Relaxed surfaces of BInCu2S4 (I-42m)

Miller indices refer to the conventional cell with roughly a = 5.3 Å, c = 10.0 Å. A slab's termination, or an adsorbate's site, needn't be the most stable one. Unless it was free, the lattice is the bulk crystal's, which may come from another functional.

A (102) slab (6 B, 12 Cu, 6 In and 24 S atoms), relaxed in r2SCAN:
48
Lattice="5.2342 0 0 0 14.5401 0 0 0 23.8027" pbc="T T F"
S 1.196 3.877 6.911
S 1.592 7.654 7.16
S 1.563 10.706 7.289
S 1.004 14.422 7.531
Cu 2.227 5.618 7.751
In 2.258 1.965 7.858
B 2.361 9.199 7.852
Cu 2.339 12.663 7.903
Cu 0.238 3.672 8.992
S 3.796 9.248 9.025
In 0.055 7.199 9.096
Cu 0.142 10.952 9.063
S 4.197 12.891 9.077
B 0.012 14.513 9.168
S 4.259 1.667 9.296
S 3.758 5.263 9.367
S 1.095 0.085 10.821
Cu 2.656 1.765 10.94
S 1.584 3.788 10.874
B 2.689 5.395 11.009
Cu 2.722 9.01 11.05
In 2.622 12.642 10.999
S 1.618 7.019 11.079
S 1.125 10.659 11.163
S 3.742 5.498 12.64
S 4.235 9.139 12.724
In 0.005 3.515 12.803
Cu 0.105 7.148 12.753
B 0.072 10.763 12.794
S 4.201 12.369 12.929
Cu 0.039 14.393 12.863
S 3.712 1.532 12.982
S 1.141 10.894 14.436
S 1.642 14.491 14.507
B 2.629 1.644 14.635
S 1.58 3.267 14.725
Cu 2.759 5.206 14.74
In 2.672 8.958 14.706
S 1.179 6.909 14.778
Cu 2.855 12.485 14.81
Cu 4.956 3.494 15.9
In 4.876 14.192 15.945
B 4.978 6.958 15.951
Cu 4.844 10.539 16.052
S 3.621 1.736 16.271
S 4.18 5.452 16.514
S 4.209 8.504 16.643
S 3.813 12.28 16.892

A (001) slab (3 B, 6 Cu, 3 In and 12 S atoms), relaxed in r2SCAN:
24
Lattice="5.2342 0 0 0 5.2342 0 0 0 29.4764" pbc="T T F"
Cu 0 2.617 8.02
S 4.052 0.917 8.416
S 1.182 4.317 8.416
In 2.617 2.617 9.646
B 0 0 9.693
S 1.064 1.087 10.919
S 4.171 4.147 10.919
Cu 2.617 0 12.201
Cu 0 2.617 12.229
S 3.687 1.541 13.514
S 1.547 3.693 13.514
In 0 0 14.738
B 2.617 2.617 14.738
S 1.547 1.541 15.963
S 3.687 3.693 15.963
Cu 0 2.617 17.248
Cu 2.617 0 17.275
S 4.171 1.087 18.557
S 1.064 4.147 18.557
B 0 0 19.783
In 2.617 2.617 19.83
S 1.182 0.917 21.061
S 4.052 4.317 21.061
Cu 0 2.617 21.456

A (103) slab (8 B, 16 Cu, 8 In and 32 S atoms), relaxed in r2SCAN with the first 22 atoms held:
64
Lattice="9.6927 0 0 2.8266 10.0796 0 0 0 25.6589" pbc="T T F"
S 3.009 2.988 11.157
S 4.422 8.028 11.157
Cu 4.646 1.415 11.415
Cu 6.059 6.455 11.415
S 6.608 2.469 11.927
S 8.021 7.509 11.927
In 8.079 0.452 12.122
In 9.493 5.492 12.122
S 0.692 1.41 12.317
S 2.105 6.45 12.317
Cu 3.233 4.53 12.829
Cu 4.646 9.569 12.829
S 5.45 5.022 13.087
S 6.863 10.062 13.087
B 6.666 3.567 13.537
B 8.079 8.607 13.537
S 8.461 4.177 13.987
S 9.875 9.217 13.987
Cu 10.099 2.604 14.244
Cu 11.512 7.644 14.244
S 2.368 3.658 14.757
S 3.781 8.698 14.757
S 4.447 2.758 7.375
S 5.656 7.55 7.465
Cu 2.504 2.118 7.875
S 7.261 1.866 8.051
S 8.654 6.88 8.115
B 5.52 1.552 8.334
B 6.901 6.558 8.37
S 2.545 6.422 9.036
Cu 8.627 0.511 9.054
S 1.067 1.219 9.13
Cu 10.152 5.607 9.092
In 5.421 9.253 9.19
In 3.994 4.453 9.293
S 4.935 0.211 9.478
S 6.395 5.187 9.545
Cu 7.52 3.194 9.906
Cu 8.885 8.278 9.904
S 9.675 3.796 10.262
S 11.054 8.835 10.295
B 1.221 2.383 10.74
B 2.638 7.399 10.691
In 3.875 1.67 14.918
In 5.229 6.662 14.991
S 7.558 7.582 15.132
S 6.173 2.568 15.16
Cu 8.587 5.566 15.838
Cu 7.192 0.51 15.852
S 9.47 1.13 15.903
S 10.843 6.197 15.907
B 2.479 4.822 16.373
B 3.884 9.762 16.414
Cu 5.968 4.177 16.704
Cu 7.596 9.118 16.719
S 2.907 0.279 16.788
S 4.191 5.482 16.892
In 9.398 3.187 17.277
In 10.976 8.24 17.336
Cu 2.614 2.089 17.832
S 7.736 4.791 17.836
S 9.271 9.822 17.892
S 3.495 8.906 18.022
S 1.901 4.058 18.082

A (111) slab (6 B, 12 Cu, 6 In and 24 S atoms), relaxed in r2SCAN with the first 20 atoms held:
48
Lattice="7.4023 0 0 -3.7011 10.7483 0 0 0 24.3172" pbc="T T F"
Cu 1.851 1.731 10.198
Cu 5.552 1.731 10.198
S -1.517 8.324 10.645
S 1.517 8.324 10.645
B 0 9.474 11.066
In 3.701 9.474 11.066
S 3.701 5.364 11.174
S 0 5.134 11.801
Cu -1.851 6.468 11.935
Cu 1.851 6.468 11.935
S 1.517 2.313 12.382
S 5.886 2.313 12.382
B 0 3.462 12.804
In 3.701 3.462 12.804
S 0 10.101 12.912
S 3.701 9.871 13.539
Cu 1.851 0.457 13.672
Cu 5.552 0.457 13.672
S -2.184 7.05 14.12
S 2.184 7.05 14.12
S -2.249 9.572 6.944
S 2.249 9.572 6.944
S 0 6.701 7.667
B 3.701 10.217 7.855
In 0 9.641 8.027
S 3.701 6.25 8.162
Cu -1.937 7.612 8.414
Cu 1.937 7.612 8.414
S 2.169 3.571 8.851
S 5.234 3.571 8.851
In 0 4.772 9.249
S 0 0.57 9.346
B 3.701 4.706 9.289
S 3.701 0.344 10.035
S 0 3.983 14.647
In 0 8.224 14.623
B 3.701 8.202 14.597
Cu 1.94 5.01 14.899
Cu 5.463 5.01 14.899
S 3.701 3.789 15.422
B 3.701 1.939 15.783
S 2.082 1.146 15.902
S 5.32 1.146 15.902
S 3.701 8.667 16.421
Cu -1.766 9.771 16.548
Cu 1.766 9.771 16.548
S 0 8.562 17.043
In 0 2.758 17.112
